Relaxed structures from a DFT study of the etch step *NH + HCl(g) → Cl (on 1 Al) + *NH-H (HCl splitting its H-Cl bond; once the site has reacted with 1 HCl) on bare AlN(10-10)

They can include metastable forms, forms that only their symmetry keeps from distorting, and reference structures, such as a clean host or a free molecule. Many lattices were held, and may come from another functional. Learned potentials proposed many of the starting structures, and made any amorphous part.

A slab (48 Al, 2 Cl, 2 H and 48 N atoms), relaxed in r2SCAN+rVV10 with the first 48 atoms held:
100
Lattice="10.556 0 0 -4.6852 8.7729 0 0 0 25" pbc="T T F"
N 8.3 0.931 6.001
N 0.482 2.393 6
N 3.22 3.856 6
N 5.958 5.318 6
N -1.861 6.78 6
N 0.877 8.242 6
Al 1.306 0.851 6.201
Al 4.044 2.313 6.201
Al 6.782 3.775 6.202
Al -1.037 5.237 6.201
Al 1.701 6.699 6.201
Al 4.439 8.161 6.201
Al 6.656 0.716 6.763
N 3.024 0.928 6.84
Al -1.162 2.178 6.763
N 5.762 2.39 6.84
Al 1.576 3.64 6.763
N -2.057 3.853 6.84
Al 4.313 5.102 6.763
N 0.681 5.315 6.84
Al -3.505 6.564 6.763
N 3.419 6.777 6.84
Al -0.767 8.026 6.763
N -4.399 8.239 6.84
N 6.92 0.221 8.64
N -0.898 1.683 8.64
N 1.84 3.146 8.64
N 4.577 4.608 8.64
N -3.241 6.07 8.64
N -0.503 7.532 8.64
Al -0.009 0.019 8.68
Al 2.728 1.482 8.68
Al 5.466 2.944 8.681
Al -2.352 4.406 8.681
Al 0.386 5.868 8.68
Al 3.124 7.33 8.68
Al 5.277 0.003 9.512
N 1.644 0.218 9.535
Al 8.015 1.465 9.512
N 4.381 1.68 9.535
Al 0.197 2.927 9.512
N 7.119 3.143 9.536
Al 2.934 4.389 9.512
N -0.699 4.605 9.535
Al 5.673 5.851 9.512
N 2.039 6.067 9.535
Al -2.146 7.314 9.512
N 4.777 7.529 9.535
Al 1.365 0.74 11.33
N 8.293 0.949 11.326
Al 4.106 2.195 11.341
N 0.472 2.412 11.32
Al 6.837 3.661 11.344
N 3.208 3.871 11.327
Al -0.976 5.123 11.342
N 5.948 5.342 11.325
Al 1.764 6.589 11.344
N -1.87 6.796 11.313
Al 4.501 8.043 11.34
N 0.861 8.263 11.324
Al 6.634 0.748 12.179
N 3.003 0.942 12.211
Al -1.182 2.224 12.178
N 5.743 2.413 12.221
Al 1.547 3.682 12.179
N 8.479 3.878 12.205
Al 4.297 5.138 12.179
N 0.67 5.346 12.205
Al -3.504 6.593 12.195
N 3.41 6.805 12.221
Al -0.792 8.041 12.196
N -4.4 8.264 12.21
N 6.929 0.198 14.023
Al 2.783 1.476 14.023
N -0.877 1.66 14.013
N 1.845 3.114 14.014
N 4.591 4.586 14.023
N -3.226 6.066 14.009
N -0.509 7.517 14.01
Al 5.835 8.743 14.023
Al 5.484 2.91 14.1
Al -2.343 4.385 14.077
Al 0.397 5.848 14.078
Al 3.141 7.297 14.1
Al 7.954 1.588 14.644
Al 2.866 4.507 14.645
Al 5.206 0.105 14.662
Al 0.129 3.052 14.705
Al 5.627 5.967 14.662
N 1.659 0.189 14.809
N -0.698 4.601 14.808
N 4.382 1.659 14.864
N 7.13 3.129 14.85
N 2.044 6.05 14.85
Al -2.129 7.281 14.912
N 4.794 7.516 14.864
H 1.549 0.398 15.801
Cl -2.001 7.042 17.053
Cl 0.318 2.667 17.197
H 0.898 1.547 17.483

A slab (48 Al, 2 Cl, 2 H and 48 N atoms), relaxed in r2SCAN+rVV10 with the first 48 atoms held:
100
Lattice="10.556 0 0 -4.6852 8.7729 0 0 0 25" pbc="T T F"
N 8.3 0.931 6.001
N 0.482 2.393 6
N 3.22 3.856 6
N 5.958 5.318 6
N -1.861 6.78 6
N 0.877 8.242 6
Al 1.306 0.851 6.201
Al 4.044 2.313 6.201
Al 6.782 3.775 6.202
Al -1.037 5.237 6.201
Al 1.701 6.699 6.201
Al 4.439 8.161 6.201
Al 6.656 0.716 6.763
N 3.024 0.928 6.84
Al -1.162 2.178 6.763
N 5.762 2.39 6.84
Al 1.576 3.64 6.763
N -2.057 3.853 6.84
Al 4.313 5.102 6.763
N 0.681 5.315 6.84
Al -3.505 6.564 6.763
N 3.419 6.777 6.84
Al -0.767 8.026 6.763
N -4.399 8.239 6.84
N 6.92 0.221 8.64
N -0.898 1.683 8.64
N 1.84 3.146 8.64
N 4.577 4.608 8.64
N -3.241 6.07 8.64
N -0.503 7.532 8.64
Al -0.009 0.019 8.68
Al 2.728 1.482 8.68
Al 5.466 2.944 8.681
Al -2.352 4.406 8.681
Al 0.386 5.868 8.68
Al 3.124 7.33 8.68
Al 5.277 0.003 9.512
N 1.644 0.218 9.535
Al 8.015 1.465 9.512
N 4.381 1.68 9.535
Al 0.197 2.927 9.512
N 7.119 3.143 9.536
Al 2.934 4.389 9.512
N -0.699 4.605 9.535
Al 5.673 5.851 9.512
N 2.039 6.067 9.535
Al -2.146 7.314 9.512
N 4.777 7.529 9.535
Al 1.365 0.74 11.331
N 8.292 0.948 11.326
Al 4.106 2.195 11.341
N 0.472 2.412 11.32
Al 6.838 3.66 11.344
N 3.209 3.871 11.326
Al -0.976 5.123 11.343
N 5.949 5.341 11.324
Al 1.764 6.589 11.344
N -1.87 6.796 11.313
Al 4.501 8.044 11.341
N 0.861 8.263 11.324
Al 6.634 0.748 12.179
N 3.002 0.942 12.213
Al -1.182 2.223 12.178
N 5.743 2.413 12.221
Al 1.548 3.682 12.178
N 8.479 3.878 12.205
Al 4.298 5.138 12.179
N 0.671 5.346 12.205
Al -3.503 6.593 12.195
N 3.41 6.805 12.22
Al -0.793 8.041 12.195
N -4.4 8.264 12.213
N 6.93 0.198 14.022
Al 2.783 1.475 14.026
N -0.877 1.659 14.013
N 1.846 3.114 14.014
N 4.591 4.586 14.021
N -3.226 6.067 14.008
N -0.51 7.517 14.009
Al 5.836 8.742 14.026
Al 5.483 2.911 14.1
Al -2.343 4.386 14.077
Al 0.397 5.849 14.077
Al 3.141 7.297 14.101
Al 7.954 1.588 14.643
Al 2.866 4.509 14.644
Al 5.206 0.104 14.662
Al 0.128 3.053 14.701
Al 5.627 5.966 14.661
N 1.659 0.188 14.819
N -0.698 4.602 14.806
N 4.383 1.659 14.864
N 7.13 3.13 14.85
N 2.043 6.05 14.851
Al -2.128 7.28 14.914
N 4.794 7.515 14.865
H 1.55 0.397 15.811
Cl -1.986 7.01 17.05
Cl 0.278 2.722 17.192
H 0.854 1.608 17.507
